Relaxed surfaces of Li3BiSn2O8 (P43212)

Miller indices refer to the conventional cell with roughly a = 8.7 Å, c = 8.7 Å. A slab's termination, or an adsorbate's site, needn't be the most stable one. Unless it was free, the lattice is the bulk crystal's, which may come from another functional.

A (001) slab with H added as an adsorbate (4 Bi, 1 H, 12 Li, 32 O and 8 Sn atoms, net moment 1 μB), relaxed in r2SCAN with the first 15 atoms held:
57
Lattice="8.7506 0 0 0 8.7506 0 0 0 23.2613" pbc="T T F"
Li 2.771 0.849 6.538
O 0.903 1.309 6.655
O 5.656 0.906 6.829
O 3.092 2.695 6.89
O 1.252 5.283 6.95
Li 3.041 5.78 6.943
O 7.491 7.674 7.028
Bi 7.721 1.003 7.161
Sn 1.315 3.384 7.245
O 5.245 5.675 7.196
Sn 5.465 7.668 7.201
O 3.426 7.829 7.16
O 7.836 3.129 7.292
Li 0.026 6.366 7.954
Li 4.366 2.173 8.143
O 7.705 1.136 9.226
O 5.27 7.56 9.246
Sn 3.113 7.713 9.209
O 0.981 3.198 9.264
O 5.569 3.282 9.302
Bi 5.263 5.318 9.267
O 3.223 5.635 9.259
O 3.218 0.994 9.385
Sn 7.691 3.199 9.389
O 7.456 5.322 9.392
O 1.089 7.763 9.369
Li 1.167 1.265 9.465
Li 2.123 4.375 10.395
Li 6.48 8.74 10.36
Sn 3.341 1.204 11.394
Li 5.482 3.186 11.431
O 7.595 3.418 11.404
O 5.47 5.421 11.37
O 3.073 7.81 11.356
O 1.221 1.113 11.467
O 5.397 1.147 11.46
Sn 7.489 5.459 11.53
O 0.898 5.607 11.485
O 7.602 7.525 11.472
Bi 0.894 7.831 11.48
O 3.332 3.232 11.688
Li 0.166 2.365 12.432
Li 4.404 6.731 12.87
Sn 5.676 0.935 13.44
O 3.524 1.12 13.477
Sn 1.111 5.466 13.532
O 7.797 5.33 13.565
O 0.811 7.483 13.564
O 7.686 1.471 13.694
O 5.524 2.944 13.838
Bi 3.369 3.311 13.806
O 1.142 3.486 13.845
O 3.102 5.483 13.758
Li 7.428 7.204 13.822
O 5.721 7.827 13.88
Li 7.332 3.487 14.016
H 8.279 0.832 14.107

A (001) slab with H added as an adsorbate (4 Bi, 1 H, 12 Li, 32 O and 8 Sn atoms, net moment 1 μB), relaxed in r2SCAN with the first 15 atoms held:
57
Lattice="8.7506 0 0 0 8.7506 0 0 0 23.2613" pbc="T T F"
Li 2.771 0.849 6.538
O 0.903 1.309 6.655
O 5.656 0.906 6.829
O 3.092 2.695 6.89
O 1.252 5.283 6.95
Li 3.041 5.78 6.943
O 7.491 7.674 7.028
Bi 7.721 1.003 7.161
Sn 1.315 3.384 7.245
O 5.245 5.675 7.196
Sn 5.465 7.668 7.201
O 3.426 7.829 7.16
O 7.836 3.129 7.292
Li 0.026 6.366 7.954
Li 4.366 2.173 8.143
O 7.73 1.137 9.225
O 5.271 7.553 9.24
Sn 3.119 7.711 9.216
O 0.988 3.196 9.266
O 5.569 3.267 9.293
Bi 5.266 5.303 9.251
O 3.224 5.632 9.268
O 3.208 0.988 9.423
Sn 7.701 3.205 9.398
O 7.446 5.327 9.403
O 1.101 7.76 9.408
Li 1.175 1.277 9.532
Li 6.524 8.708 10.271
Li 2.103 4.357 10.401
O 5.442 5.404 11.346
O 5.432 1.074 11.393
Sn 3.385 1.161 11.436
Li 5.517 3.16 11.421
O 7.576 3.419 11.402
O 3.103 7.783 11.385
O 0.878 5.577 11.484
O 7.61 7.532 11.459
Bi 0.908 7.798 11.518
O 1.263 1.081 11.584
Sn 7.455 5.459 11.568
O 3.36 3.163 11.769
Li 0.006 2.181 12.626
Li 4.311 6.564 12.657
Sn 5.844 0.54 13.29
Sn 1.099 5.397 13.525
O 3.863 1.115 13.552
O 7.806 5.276 13.594
O 0.832 7.41 13.58
O 3.07 5.402 13.741
O 5.737 7.419 13.689
O 7.372 1.545 13.832
Bi 3.326 3.267 13.883
O 1.109 3.421 13.894
O 5.441 3.81 13.965
H 5.431 4.78 14.013
Li 7.544 7.13 14.017
Li 7.277 3.386 14.163

A (001) slab with H added as an adsorbate (4 Bi, 1 H, 12 Li, 32 O and 8 Sn atoms, net moment 1 μB), relaxed in r2SCAN with the first 15 atoms held:
57
Lattice="8.7506 0 0 0 8.7506 0 0 0 23.2613" pbc="T T F"
Li 2.771 0.849 6.538
O 0.903 1.309 6.655
O 5.656 0.906 6.829
O 3.092 2.695 6.89
O 1.252 5.283 6.95
Li 3.041 5.78 6.943
O 7.491 7.674 7.028
Bi 7.721 1.003 7.161
Sn 1.315 3.384 7.245
O 5.245 5.675 7.196
Sn 5.465 7.668 7.201
O 3.426 7.829 7.16
O 7.836 3.129 7.292
Li 0.026 6.366 7.954
Li 4.366 2.173 8.143
O 7.707 1.136 9.227
O 5.266 7.554 9.245
Sn 3.113 7.708 9.201
O 0.982 3.203 9.264
O 5.565 3.273 9.306
Bi 5.265 5.308 9.268
O 3.223 5.626 9.265
O 1.085 7.763 9.343
O 3.215 0.996 9.381
Sn 7.691 3.203 9.397
O 7.445 5.328 9.402
Li 1.174 1.279 9.46
Li 6.471 8.732 10.342
Li 2.101 4.381 10.397
O 3.065 7.797 11.332
Sn 3.338 1.183 11.391
O 7.596 3.422 11.406
O 5.459 5.409 11.377
Bi 0.879 7.827 11.449
O 1.228 1.109 11.469
O 5.364 1.087 11.477
Li 5.513 3.14 11.533
O 0.881 5.606 11.457
O 7.593 7.533 11.474
Sn 7.476 5.458 11.556
O 3.361 3.148 11.859
Li 0.152 2.305 12.524
Li 4.453 6.619 12.783
Sn 5.819 0.798 13.416
O 3.494 0.885 13.521
Sn 1.135 5.472 13.499
O 0.915 7.495 13.53
O 7.825 5.349 13.58
O 7.656 1.486 13.728
O 3.121 5.489 13.73
O 5.727 7.691 13.846
H 2.982 0.14 13.874
O 5.587 2.761 13.888
O 1.163 3.512 13.886
Li 7.513 7.239 13.918
Bi 3.367 3.378 13.987
Li 7.409 3.446 14.112

A (001) slab with H added as an adsorbate (4 Bi, 1 H, 12 Li, 32 O and 8 Sn atoms, net moment 1 μB), relaxed in r2SCAN with the first 15 atoms held:
57
Lattice="8.7506 0 0 0 8.7506 0 0 0 23.2613" pbc="T T F"
Li 2.771 0.849 6.538
O 0.903 1.309 6.655
O 5.656 0.906 6.829
O 3.092 2.695 6.89
O 1.252 5.283 6.95
Li 3.041 5.78 6.943
O 7.491 7.674 7.028
Bi 7.721 1.003 7.161
Sn 1.315 3.384 7.245
O 5.245 5.675 7.196
Sn 5.465 7.668 7.201
O 3.426 7.829 7.16
O 7.836 3.129 7.292
Li 0.026 6.366 7.954
Li 4.366 2.173 8.143
O 7.717 1.13 9.228
O 5.273 7.552 9.243
Sn 3.112 7.7 9.194
O 0.979 3.192 9.264
O 5.567 3.276 9.3
Bi 5.275 5.311 9.257
O 3.232 5.621 9.26
O 3.189 0.978 9.385
Sn 7.695 3.197 9.417
O 7.443 5.321 9.441
O 1.083 7.719 9.355
Li 1.153 1.265 9.481
Li 6.501 8.719 10.342
Li 2.101 4.34 10.404
O 3.087 7.765 11.329
O 5.372 1.11 11.402
Sn 3.323 1.167 11.399
Li 5.44 3.213 11.423
O 7.564 3.393 11.434
O 5.431 5.406 11.372
O 1.219 1.054 11.482
O 0.869 5.567 11.489
O 7.593 7.515 11.526
Bi 0.9 7.767 11.454
Sn 7.445 5.439 11.62
O 3.297 3.186 11.707
Li 4.268 6.564 12.529
Li 0.085 2.121 12.606
Sn 5.707 1.033 13.365
O 3.614 1.072 13.491
Sn 1.087 5.435 13.544
O 0.918 7.459 13.529
O 7.809 5.286 13.621
O 3.091 5.462 13.721
O 7.594 1.183 13.754
O 5.498 3.057 13.761
Bi 3.351 3.303 13.824
O 5.646 7.752 13.779
Li 7.768 7.958 13.781
O 1.134 3.448 13.891
Li 7.356 3.415 14.061
H 5.123 7.565 14.566

A (001) slab with H added as an adsorbate (4 Bi, 1 H, 12 Li, 32 O and 8 Sn atoms, net moment 1 μB), relaxed in r2SCAN with the first 15 atoms held:
57
Lattice="8.7506 0 0 0 8.7506 0 0 0 23.2613" pbc="T T F"
Li 2.771 0.849 6.538
O 0.903 1.309 6.655
O 5.656 0.906 6.829
O 3.092 2.695 6.89
O 1.252 5.283 6.95
Li 3.041 5.78 6.943
O 7.491 7.674 7.028
Bi 7.721 1.003 7.161
Sn 1.315 3.384 7.245
O 5.245 5.675 7.196
Sn 5.465 7.668 7.201
O 3.426 7.829 7.16
O 7.836 3.129 7.292
Li 0.026 6.366 7.954
Li 4.366 2.173 8.143
O 7.706 1.135 9.227
O 5.271 7.56 9.246
Sn 3.115 7.716 9.21
O 0.981 3.199 9.263
O 5.569 3.282 9.301
Bi 5.262 5.318 9.267
O 3.223 5.637 9.259
O 3.221 0.997 9.387
Sn 7.691 3.197 9.389
O 7.457 5.322 9.39
O 1.091 7.763 9.369
Li 1.167 1.27 9.467
Li 2.122 4.376 10.395
Li 6.479 8.742 10.369
Sn 3.341 1.207 11.396
Li 5.484 3.188 11.43
O 7.597 3.415 11.406
O 5.473 5.417 11.368
O 3.076 7.814 11.357
O 1.219 1.114 11.466
O 5.396 1.152 11.473
Sn 7.493 5.456 11.525
O 0.899 5.608 11.486
O 7.603 7.525 11.479
Bi 0.898 7.832 11.479
O 3.327 3.234 11.69
Li 0.164 2.357 12.447
Li 4.401 6.738 12.884
Sn 5.66 0.945 13.458
O 3.515 1.127 13.48
Sn 1.105 5.475 13.536
O 7.793 5.34 13.56
O 0.813 7.49 13.561
O 7.674 1.486 13.717
Bi 3.36 3.321 13.808
O 3.096 5.493 13.757
Li 7.434 7.236 13.759
O 5.512 2.957 13.852
O 1.136 3.495 13.852
O 5.72 7.836 13.887
Li 7.315 3.506 14.023
H 8.236 0.878 14.211

A (001) slab (4 Bi, 12 Li, 32 O and 8 Sn atoms), relaxed in r2SCAN with the first 15 atoms held:
56
Lattice="8.7506 0 0 0 8.7506 0 0 0 23.2613" pbc="T T F"
Li 2.771 0.849 6.538
O 0.903 1.309 6.655
O 5.656 0.906 6.829
O 3.092 2.695 6.89
O 1.252 5.283 6.95
Li 3.041 5.78 6.943
O 7.491 7.674 7.028
Bi 7.721 1.003 7.161
Sn 1.315 3.384 7.245
O 5.245 5.675 7.196
Sn 5.465 7.668 7.201
O 3.426 7.829 7.16
O 7.836 3.129 7.292
Li 0.026 6.366 7.954
Li 4.366 2.173 8.143
O 7.705 1.138 9.229
Sn 3.103 7.703 9.203
O 0.985 3.196 9.258
O 5.576 3.284 9.276
Bi 5.27 5.324 9.271
O 3.226 5.633 9.254
O 5.266 7.563 9.251
O 3.197 0.98 9.383
Sn 7.703 3.208 9.385
O 7.454 5.332 9.411
O 1.082 7.732 9.391
Li 1.138 1.265 9.494
Li 2.093 4.384 10.356
Li 6.469 8.745 10.414
Li 5.519 3.111 11.284
Sn 3.325 1.173 11.389
O 7.574 3.403 11.393
O 5.458 5.404 11.38
O 3.077 7.799 11.363
O 1.197 1.096 11.498
O 5.358 1.18 11.512
O 3.326 3.239 11.547
O 0.89 5.57 11.524
O 7.601 7.503 11.524
Bi 0.894 7.807 11.503
Sn 7.477 5.431 11.571
Li 8.747 2.202 12.637
Li 4.4 6.753 12.822
Sn 5.686 0.983 13.521
O 3.464 1.245 13.484
Bi 3.348 3.375 13.613
O 7.799 5.306 13.615
Sn 1.088 5.464 13.573
O 0.868 7.46 13.58
O 3.111 5.454 13.744
Li 7.428 7.359 13.827
O 5.63 7.832 13.811
O 7.463 1.668 13.878
O 1.281 3.473 13.94
O 5.287 3.063 14.102
Li 7.146 3.529 14.219
